Relaxed structures from a DFT study of S on N's site at the threading mixed (a+c) dislocation in GaN (P63mc)

They can include metastable forms and reference structures, such as a clean host or a free molecule. Learned potentials proposed many of the starting structures, and made any amorphous part.

The defect in the dipole's cell (Ga336N335S, charge -1), relaxed in r2SCAN:
672
Lattice="19.2073 -19.3712 2.4399 18.9034 19.3712 -3.2153 0 0 10.3674" pbc="T T T"
N 13.743 12.059 -2.02
N 21.721 9.216 -1.763
N 16.982 11.989 -1.798
N 23.353 11.996 -1.776
N 20.193 11.982 -1.72
N 15.513 14.834 -1.689
N 18.766 14.764 -1.595
N 21.949 14.763 -1.602
Ga 28.043 7.451 -1.526
Ga 13.694 10.157 -1.47
Ga 26.457 10.164 -1.374
N 20.645 17.538 -1.393
N 17.463 17.571 -1.388
Ga 15.305 7.286 -1.342
Ga 26.613 4.722 -1.163
Ga 24.914 7.428 -1.213
Ga 16.911 10.114 -1.221
Ga 23.308 10.16 -1.17
Ga 15.368 12.94 -1.201
Ga 24.951 12.917 -1.171
Ga 18.552 7.348 -1.12
Ga 21.758 7.391 -1.083
Ga 20.127 10.132 -1.119
Ga 18.598 12.895 -1.068
Ga 21.792 12.907 -1.058
Ga 23.496 4.657 -0.964
Ga 28.581 2.087 -0.857
Ga 20.325 4.615 -0.921
Ga 17.187 15.694 -0.921
Ga 20.388 15.673 -0.892
Ga 25.423 1.934 -0.758
Ga 22.273 1.873 -0.668
Ga 19.091 18.449 -0.672
Ga 35.339 0.959 -0.613
Ga 32.198 1.233 -0.642
Ga 19.119 1.827 -0.64
N 32.571 4.782 -0.397
N 7.085 4.648 -0.261
Ga 12.843 0.539 -0.123
Ga 34.164 3.77 -0.128
N 10.359 4.579 -0.088
Ga 9.882 0.844 0.045
N 8.868 7.407 -0.037
Ga 3.576 0.923 0.075
Ga 6.737 0.916 0.058
Ga 29.385 -3.546 0.159
N 29.549 4.813 0.229
N 10.537 10.229 0.154
N 31.277 -4.378 0.261
Ga 16.775 -3.799 0.305
Ga 5.449 3.701 0.28
N 12.125 7.318 0.263
Ga 8.658 3.67 0.351
N 13.736 4.397 0.44
N 27.981 7.479 0.413
Ga 7.216 6.479 0.471
N 13.749 10.15 0.491
Ga 11.93 3.577 0.581
N 15.338 7.266 0.627
N 26.411 10.188 0.57
N 12.201 -4.772 0.725
Ga 31.184 4.089 0.681
Ga 10.431 6.419 0.671
N 24.888 7.428 0.732
N 16.935 10.112 0.743
Ga 15.393 -6.59 0.825
N 26.58 4.709 0.777
N 18.568 7.326 0.841
N 20.127 10.134 0.836
N 23.286 10.171 0.78
N 24.908 12.95 0.777
N 15.418 12.961 0.76
N 10.647 -7.437 0.881
Ga 31.299 -6.266 0.888
N 17.117 4.498 0.932
Ga 29.607 6.612 0.861
N 21.756 7.381 0.87
Ga 12.095 9.209 0.925
N 18.604 12.915 0.889
N 21.771 12.931 0.894
N 33.47 -1.668 1.047
N 20.345 4.584 1.038
N 23.497 4.642 0.985
N 17.211 15.731 1.028
N 28.62 2.036 1.092
Ga 13.679 6.288 1.057
Ga 28.023 9.278 1.051
N 20.371 15.71 1.06
N 7.559 -7.385 1.239
Ga 13.842 -4.059 1.183
N 25.427 1.926 1.195
Ga 15.296 9.158 1.243
Ga 13.734 12.035 1.187
Ga 12.278 -6.584 1.331
N 9.231 -4.666 1.273
N 30.27 -0.481 1.322
N 35.359 1.02 1.346
N 32.234 1.339 1.298
N 15.989 1.644 1.346
N 19.139 1.784 1.318
N 22.29 1.848 1.287
Ga 26.501 6.545 1.291
Ga 24.885 9.254 1.34
N 19.067 18.496 1.281
Ga 33.139 -3.548 1.404
N 27.187 -0.719 1.441
Ga 28.187 3.861 1.357
Ga 16.958 6.391 1.424
Ga 18.524 9.194 1.439
Ga 16.966 11.972 1.427
Ga 10.697 -9.241 1.491
N 6.175 -4.606 1.512
Ga 23.366 6.492 1.507
Ga 21.725 9.228 1.468
Ga 20.181 11.974 1.509
Ga 23.356 11.993 1.459
Ga 15.543 14.796 1.545
N 11.198 -1.985 1.567
N 21.028 -0.956 1.625
N 24.155 -0.898 1.558
Ga 15.571 3.52 1.579
Ga 25.11 3.769 1.64
Ga 20.189 6.451 1.553
Ga 18.759 14.745 1.626
Ga 21.936 14.748 1.627
N 8.063 -1.847 1.697
N 14.746 -1.366 1.697
N 17.87 -1.052 1.706
Ga 18.792 3.654 1.736
Ga 21.977 3.708 1.745
Ga 9.171 -6.504 1.782
N 4.908 -1.829 1.784
Ga 35.136 -0.865 1.79
N 12.821 0.57 1.807
N 34.141 3.862 1.807
Ga 17.453 17.532 1.837
Ga 20.624 17.515 1.834
Ga 10.833 -3.823 1.853
N 22.933 -3.703 1.89
N 26.005 -3.637 1.852
Ga 32.075 -0.593 1.87
Ga 27.077 1.124 1.902
N 19.824 -3.747 1.993
N 28.965 -3.334 1.972
N 3.602 0.946 2.03
N 6.761 0.943 2.012
N 9.894 0.885 1.996
Ga 20.772 0.918 2.048
Ga 23.923 0.973 1.987
Ga 30.349 1.495 1.963
N 23.073 -14.723 2.137
N 24.791 -6.458 2.14
Ga 7.777 -3.706 2.147
Ga 28.84 -1.449 2.095
Ga 17.644 0.836 2.091
Ga 33.847 2.004 2.12
N 19.902 -14.725 2.2
N 21.602 -6.491 2.166
N 16.747 -3.882 2.241
Ga 14.642 0.58 2.247
N 5.474 3.724 2.238
N 21.629 -11.984 2.272
N 24.829 -11.968 2.262
N 23.262 -9.231 2.252
N 26.483 -9.201 2.324
N 28.03 -6.409 2.279
Ga 4.649 -3.688 2.279
Ga 22.654 -1.831 2.331
Ga 25.787 -1.754 2.271
N 8.686 3.702 2.313
N 16.782 -14.665 2.383
N 18.473 -11.975 2.43
N 20.087 -9.253 2.35
N 18.461 -6.542 2.358
Ga 19.516 -1.881 2.414
Ga 12.87 -1.397 2.406
Ga 9.706 -1 2.396
N 7.237 6.496 2.431
Ga 16.369 -2.036 2.523
Ga 3.357 -0.921 2.518
Ga 6.527 -0.927 2.47
N 11.957 3.597 2.536
N 31.061 3.78 2.492
Ga 19.615 -18.453 2.551
N 16.935 -9.261 2.611
Ga 24.536 -4.583 2.616
Ga 27.607 -4.525 2.562
N 10.462 6.429 2.637
Ga 21.479 -15.684 2.739
N 15.337 -11.939 2.743
Ga 21.43 -4.626 2.658
Ga 11.558 1.703 2.726
Ga 8.385 1.822 2.742
Ga 5.216 1.855 2.731
Ga 18.337 -15.684 2.845
Ga 23.222 -7.376 2.822
N 15.335 -6.563 2.764
Ga 18.359 -4.688 2.841
Ga 2.049 1.847 2.755
N 29.546 6.55 2.799
Ga 20.062 -12.924 2.944
Ga 23.225 -12.906 2.861
Ga 21.693 -10.157 2.933
Ga 24.873 -10.123 2.914
Ga 20.076 -7.417 2.936
Ga 26.435 -7.329 2.889
N 31.423 -6.281 2.86
Ga 32.673 4.681 2.852
N 12.125 9.178 2.897
N 13.788 -9.241 3.003
N 13.72 -3.778 3.001
Ga 7.102 4.623 2.959
N 13.738 6.285 3.036
N 27.975 9.249 2.991
Ga 18.549 -10.17 3.112
Ga 28.096 -10.093 3.062
Ga 10.359 4.534 3.124
N 13.841 11.902 3.149
Ga 16.937 -12.895 3.174
N 12.207 -11.893 3.185
Ga 16.962 -7.446 3.225
Ga 29.743 -7.223 3.207
N 26.448 6.5 3.235
Ga 8.855 7.394 3.177
N 15.359 9.109 3.213
N 12.216 -6.527 3.27
Ga 15.306 -4.726 3.323
N 33.25 -3.51 3.342
N 28.09 3.764 3.296
N 24.86 9.237 3.285
Ga 15.413 -10.149 3.44
N 10.641 -9.205 3.432
N 16.996 6.357 3.389
N 18.551 9.179 3.399
N 21.726 9.213 3.421
Ga 10.506 10.22 3.351
N 17.015 11.966 3.389
N 23.36 11.994 3.408
N 15.534 3.515 3.526
Ga 29.695 4.752 3.479
N 20.187 6.423 3.509
N 23.338 6.458 3.457
Ga 12.079 7.292 3.47
N 20.208 11.974 3.464
N 15.742 14.818 3.498
Ga 13.832 -12.807 3.582
N 25.052 3.709 3.587
N 18.844 14.757 3.584
N 21.977 14.76 3.58
Ga 13.839 -7.449 3.665
N 9.112 -6.461 3.725
N 35.13 -0.814 3.742
N 18.763 3.616 3.695
N 21.935 3.663 3.699
Ga 13.765 4.414 3.672
Ga 28.044 7.453 3.658
Ga 13.734 10.076 3.711
N 10.738 -3.738 3.788
N 32.092 -0.579 3.806
Ga 15.319 7.258 3.843
Ga 26.458 10.165 3.81
N 20.662 17.54 3.791
N 17.499 17.573 3.799
Ga 12.268 -10.109 3.86
N 23.872 0.917 3.944
N 27.038 1.043 3.864
N 30.299 1.391 3.905
Ga 15.392 12.937 3.946
Ga 12.35 -4.728 3.971
Ga 31.596 -4.418 3.953
Ga 29.445 -3.395 4.03
N 28.865 -1.512 4.028
N 17.6 0.79 4.041
N 20.725 0.865 4.002
Ga 26.613 4.726 4.021
Ga 24.915 7.429 3.971
Ga 16.922 10.1 3.961
Ga 23.311 10.159 4.014
Ga 24.955 12.917 4.012
Ga 10.713 -7.417 4.126
N 7.713 -3.656 4.092
N 33.852 2.087 4.07
Ga 17.084 4.544 4.148
Ga 18.557 7.341 4.064
Ga 21.76 7.39 4.101
Ga 20.133 10.128 4.064
Ga 18.615 12.893 4.109
Ga 21.801 12.907 4.124
N 4.606 -3.647 4.229
N 25.77 -1.816 4.23
N 14.606 0.548 4.18
Ga 23.496 4.659 4.222
N 22.617 -1.884 4.286
Ga 33.482 -1.743 4.277
N 12.817 -1.326 4.342
Ga 28.583 2.1 4.325
Ga 20.327 4.613 4.264
Ga 17.288 15.69 4.267
Ga 20.426 15.672 4.292
N 19.471 -1.938 4.369
N 6.474 -0.879 4.425
N 9.65 -0.948 4.355
Ga 25.419 1.946 4.432
N 19.638 -18.422 4.507
Ga 7.586 -7.385 4.481
Ga 9.262 -4.691 4.517
N 27.813 -4.492 4.539
N 16.37 -2.117 4.473
N 3.316 -0.877 4.471
Ga 32.209 1.256 4.547
Ga 19.121 1.825 4.545
Ga 22.273 1.875 4.516
Ga 19.11 18.454 4.511
N 21.403 -4.666 4.61
N 24.583 -4.607 4.574
Ga 30.298 -0.487 4.599
Ga 35.345 0.966 4.573
Ga 15.972 1.718 4.57
N 21.498 -15.66 4.692
Ga 6.171 -4.621 4.748
Ga 27.274 -0.742 4.72
N 11.497 1.786 4.684
N 2.007 1.89 4.708
N 5.176 1.895 4.686
N 8.349 1.87 4.699
N 18.345 -15.647 4.795
N 23.236 -12.888 4.816
N 23.21 -7.386 4.776
N 18.289 -4.746 4.785
Ga 11.147 -2.073 4.801
Ga 24.169 -0.873 4.79
N 32.569 4.78 4.789
N 20.056 -12.905 4.894
N 21.681 -10.152 4.884
N 24.886 -10.112 4.871
N 20.034 -7.435 4.882
N 26.467 -7.316 4.85
Ga 8.033 -1.881 4.924
Ga 14.722 -1.283 4.937
Ga 17.859 -0.992 4.93
Ga 21.023 -0.92 4.854
N 7.085 4.645 4.921
N 28.121 -10.099 5.027
Ga 4.882 -1.85 5.012
N 16.91 -12.867 5.115
N 18.515 -10.167 5.056
Ga 22.967 -3.669 5.126
Ga 26.184 -3.612 5.097
Ga 12.844 0.538 5.061
Ga 34.168 3.775 5.058
N 10.36 4.575 5.096
N 8.866 7.396 5.144
N 16.894 -7.476 5.168
N 29.776 -7.254 5.186
Ga 19.833 -3.708 5.228
Ga 9.883 0.844 5.229
Ga 6.738 0.916 5.242
Ga 18.094 -17.513 5.261
N 15.19 -4.817 5.259
Ga 3.577 0.922 5.258
N 10.535 10.196 5.327
Ga 19.953 -14.76 5.434
Ga 23.108 -14.748 5.366
N 15.358 -10.164 5.381
Ga 21.614 -6.462 5.396
Ga 24.801 -6.42 5.356
N 29.549 4.805 5.417
N 12.127 7.308 5.447
N 13.766 -12.843 5.521
Ga 21.661 -11.991 5.505
Ga 24.842 -11.968 5.486
Ga 23.276 -9.211 5.482
Ga 26.487 -9.167 5.541
Ga 28.074 -6.285 5.488
Ga 16.777 -3.799 5.489
Ga 5.449 3.7 5.464
Ga 8.658 3.668 5.535
Ga 16.856 -14.715 5.624
Ga 20.117 -9.242 5.587
N 13.765 -7.482 5.604
Ga 18.488 -6.513 5.598
N 13.74 4.391 5.625
N 27.981 7.475 5.598
Ga 18.526 -11.992 5.668
N 32.135 -4.749 5.704
Ga 7.213 6.474 5.654
N 13.758 10.116 5.688
N 12.207 -10.136 5.798
Ga 11.931 3.575 5.765
N 15.344 7.254 5.815
N 26.412 10.187 5.754
Ga 16.984 -9.271 5.853
N 12.203 -4.772 5.908
Ga 31.183 4.077 5.866
Ga 10.43 6.413 5.855
N 24.891 7.423 5.916
N 16.938 10.104 5.928
N 15.411 12.943 5.929
Ga 15.403 -11.977 5.985
Ga 15.395 -6.59 6.009
N 26.585 4.698 5.963
Ga 29.607 6.606 6.045
N 18.572 7.323 6.026
N 20.129 10.132 6.021
N 23.287 10.169 5.964
N 24.908 12.95 5.96
N 10.649 -7.436 6.064
Ga 31.468 -6.415 6.118
N 17.122 4.494 6.118
N 21.76 7.377 6.054
Ga 12.092 9.194 6.109
N 18.604 12.913 6.071
N 21.771 12.93 6.078
Ga 13.846 -9.273 6.247
N 33.521 -1.701 6.239
N 20.35 4.58 6.223
N 23.507 4.631 6.172
Ga 13.68 6.283 6.242
Ga 28.023 9.275 6.235
N 17.213 15.725 6.23
N 20.37 15.709 6.248
N 28.633 2.016 6.277
Ga 12.276 -11.934 6.428
N 7.562 -7.385 6.423
Ga 13.843 -4.059 6.366
N 25.459 1.89 6.389
Ga 15.304 9.143 6.434
Ga 13.757 11.982 6.381
Ga 12.28 -6.584 6.515
N 9.236 -4.666 6.456
N 30.293 -0.503 6.523
N 35.369 1.019 6.532
N 32.246 1.321 6.486
N 15.992 1.642 6.531
N 19.146 1.78 6.503
N 22.305 1.839 6.473
Ga 28.188 3.842 6.546
Ga 26.502 6.537 6.475
Ga 24.886 9.251 6.523
N 19.065 18.495 6.466
Ga 33.343 -3.63 6.582
Ga 16.961 6.386 6.61
Ga 18.527 9.191 6.622
Ga 16.966 11.967 6.599
Ga 23.356 11.992 6.642
Ga 10.698 -9.24 6.675
N 6.185 -4.607 6.695
N 24.201 -0.918 6.745
N 27.318 -0.831 6.674
Ga 20.192 6.448 6.737
Ga 23.37 6.485 6.691
Ga 21.727 9.225 6.652
Ga 20.181 11.973 6.691
Ga 15.556 14.774 6.711
N 11.2 -1.984 6.751
N 21.048 -0.961 6.81
Ga 15.571 3.518 6.761
Ga 25.123 3.746 6.825
Ga 18.762 14.739 6.815
Ga 21.937 14.747 6.813
N 8.067 -1.847 6.88
N 14.749 -1.365 6.882
N 17.879 -1.054 6.89
Ga 18.796 3.651 6.92
Ga 21.984 3.702 6.929
Ga 9.173 -6.504 6.966
Ga 10.836 -3.822 7.037
N 4.916 -1.828 6.967
Ga 35.16 -0.872 6.967
Ga 32.112 -0.627 7.036
N 12.823 0.571 6.991
N 34.142 3.857 6.993
Ga 17.452 17.533 7.022
Ga 20.623 17.515 7.019
N 22.99 -3.707 7.079
N 26.198 -3.684 7.077
Ga 27.123 1.061 7.086
Ga 30.358 1.464 7.145
N 18.056 -17.458 7.214
N 19.846 -3.748 7.178
S 29.778 -3.743 7.161
N 3.606 0.947 7.213
N 6.764 0.944 7.196
N 9.897 0.886 7.18
Ga 20.782 0.914 7.232
Ga 23.941 0.956 7.173
N 23.073 -14.724 7.32
N 21.609 -6.49 7.348
N 24.8 -6.469 7.315
Ga 7.783 -3.706 7.33
Ga 17.648 0.834 7.275
Ga 33.852 1.998 7.305
N 19.903 -14.723 7.384
N 24.827 -11.972 7.444
N 23.264 -9.23 7.436
N 16.756 -3.882 7.425
Ga 28.993 -1.584 7.377
Ga 14.645 0.58 7.431
N 5.474 3.724 7.422
N 21.629 -11.983 7.456
N 20.088 -9.251 7.534
N 26.483 -9.216 7.503
N 18.465 -6.541 7.541
N 28.04 -6.44 7.475
Ga 4.664 -3.688 7.463
Ga 22.681 -1.835 7.516
Ga 25.838 -1.794 7.457
N 8.688 3.703 7.497
N 16.785 -14.661 7.567
N 18.474 -11.973 7.613
Ga 19.528 -1.882 7.597
Ga 12.872 -1.396 7.59
Ga 9.709 -0.999 7.579
N 7.235 6.493 7.615
Ga 19.617 -18.453 7.734
Ga 16.375 -2.036 7.706
Ga 3.367 -0.919 7.701
Ga 6.532 -0.926 7.654
N 11.958 3.6 7.72
N 31.063 3.77 7.681
N 16.935 -9.26 7.795
Ga 21.462 -4.624 7.839
Ga 24.62 -4.589 7.78
N 10.464 6.434 7.822
Ga 21.479 -15.684 7.922
N 15.336 -11.939 7.928
N 15.337 -6.562 7.947
Ga 27.799 -4.572 7.939
Ga 11.56 1.704 7.91
Ga 2.053 1.848 7.938
Ga 8.387 1.823 7.926
Ga 5.219 1.856 7.915
Ga 18.339 -15.681 8.029
Ga 23.224 -12.908 8.044
Ga 23.227 -7.372 8.004
Ga 18.371 -4.686 8.024
Ga 32.673 4.679 8.034
N 29.545 6.546 7.982
Ga 20.062 -12.922 8.128
Ga 21.694 -10.155 8.116
Ga 24.871 -10.128 8.094
Ga 20.08 -7.413 8.118
Ga 26.428 -7.346 8.051
N 31.416 -6.418 8.08
Ga 7.103 4.621 8.144
N 12.119 9.199 8.083
Ga 28.09 -10.111 8.242
N 13.788 -9.241 8.187
N 13.723 -3.778 8.184
N 13.735 6.296 8.219
N 27.974 9.248 8.175
Ga 18.55 -10.168 8.296
Ga 10.361 4.538 8.308
Ga 16.938 -12.892 8.358
N 12.206 -11.895 8.369
Ga 16.964 -7.445 8.409
Ga 29.699 -7.289 8.388
N 26.447 6.496 8.418
Ga 8.853 7.39 8.362
N 15.325 9.161 8.402
N 12.216 -6.526 8.454
Ga 15.311 -4.725 8.505
N 33.252 -3.557 8.54
N 28.09 3.752 8.484
N 24.858 9.237 8.469
Ga 10.493 10.21 8.549
Ga 15.413 -10.149 8.624
N 10.641 -9.206 8.616
N 16.984 6.374 8.574
N 23.336 6.456 8.641
N 18.54 9.19 8.582
Ga 31.591 -4.556 8.73
N 15.532 3.52 8.708
Ga 29.694 4.747 8.66
N 20.182 6.427 8.693
Ga 12.082 7.304 8.657
Ga 13.831 -12.808 8.766
Ga 13.839 -7.448 8.848
N 25.054 3.699 8.769
N 9.112 -6.461 8.909
N 35.123 -0.827 8.923
N 18.758 3.621 8.879
N 21.933 3.661 8.882
Ga 13.765 4.422 8.856
Ga 12.268 -10.11 9.043
N 10.739 -3.738 8.971
N 32.087 -0.604 8.975
N 27.048 1.01 9.036
N 23.872 0.908 9.127
N 30.282 1.35 9.078
Ga 12.352 -4.728 9.155
N 17.599 0.791 9.224
N 20.724 0.864 9.185
Ga 10.713 -7.418 9.309
N 7.713 -3.655 9.276
N 28.904 -1.723 9.344
N 33.842 2.076 9.254
Ga 17.078 4.553 9.33
N 4.605 -3.647 9.414
N 25.762 -1.84 9.403
N 14.606 0.55 9.364
N 22.614 -1.889 9.468
Ga 33.475 -1.759 9.454
N 12.817 -1.325 9.525
N 9.649 -0.947 9.538
N 19.469 -1.939 9.551
N 6.474 -0.878 9.609
N 19.646 -18.418 9.69
Ga 7.586 -7.386 9.665
Ga 9.263 -4.692 9.701
N 24.568 -4.631 9.732
N 16.369 -2.117 9.656
N 3.315 -0.877 9.655
N 21.396 -4.671 9.788
Ga 30.291 -0.526 9.771
Ga 15.971 1.721 9.753
N 21.499 -15.66 9.875
Ga 6.171 -4.622 9.933
N 27.818 -4.569 9.878
Ga 27.282 -0.772 9.884
N 11.497 1.787 9.867
N 2.006 1.889 9.892
N 5.176 1.896 9.87
N 8.348 1.871 9.883
N 18.346 -15.647 9.979
N 23.232 -12.892 9.999
N 23.197 -7.393 9.96
N 26.419 -7.357 10.019
N 18.285 -4.747 9.967
Ga 11.147 -2.072 9.985
Ga 21.02 -0.921 10.037
Ga 24.167 -0.878 9.975
N 20.055 -12.906 10.077
N 21.676 -10.156 10.067
N 24.873 -10.126 10.053
N 20.028 -7.437 10.066
Ga 8.033 -1.881 10.108
Ga 14.721 -1.283 10.12
Ga 17.857 -0.992 10.113
N 18.512 -10.169 10.24
N 28.111 -10.107 10.211
Ga 4.881 -1.85 10.196
N 16.909 -12.869 10.299
Ga 22.958 -3.676 10.303
Ga 26.121 -3.617 10.287
Ga 18.099 -17.513 10.444
N 16.891 -7.477 10.351
N 29.717 -7.286 10.361
N 15.188 -4.817 10.441
Ga 19.829 -3.709 10.41
Ga 23.108 -14.75 10.55
Ga 24.78 -6.431 10.546
Ga 19.953 -14.76 10.618
N 15.356 -10.164 10.564
Ga 21.606 -6.464 10.581
N 13.765 -12.845 10.705
Ga 21.658 -11.994 10.689
Ga 24.837 -11.976 10.671
Ga 23.269 -9.217 10.665
Ga 26.467 -9.193 10.728
Ga 28.004 -6.408 10.694
Ga 16.856 -14.717 10.808
Ga 20.114 -9.243 10.77
N 13.763 -7.483 10.788
Ga 18.484 -6.513 10.782
Ga 18.524 -11.993 10.852
N 12.205 -10.137 10.982
Ga 16.982 -9.272 11.036
Ga 15.401 -11.978 11.169
Ga 13.845 -9.273 11.431
Ga 12.275 -11.936 11.611
N 18.051 -17.463 12.398
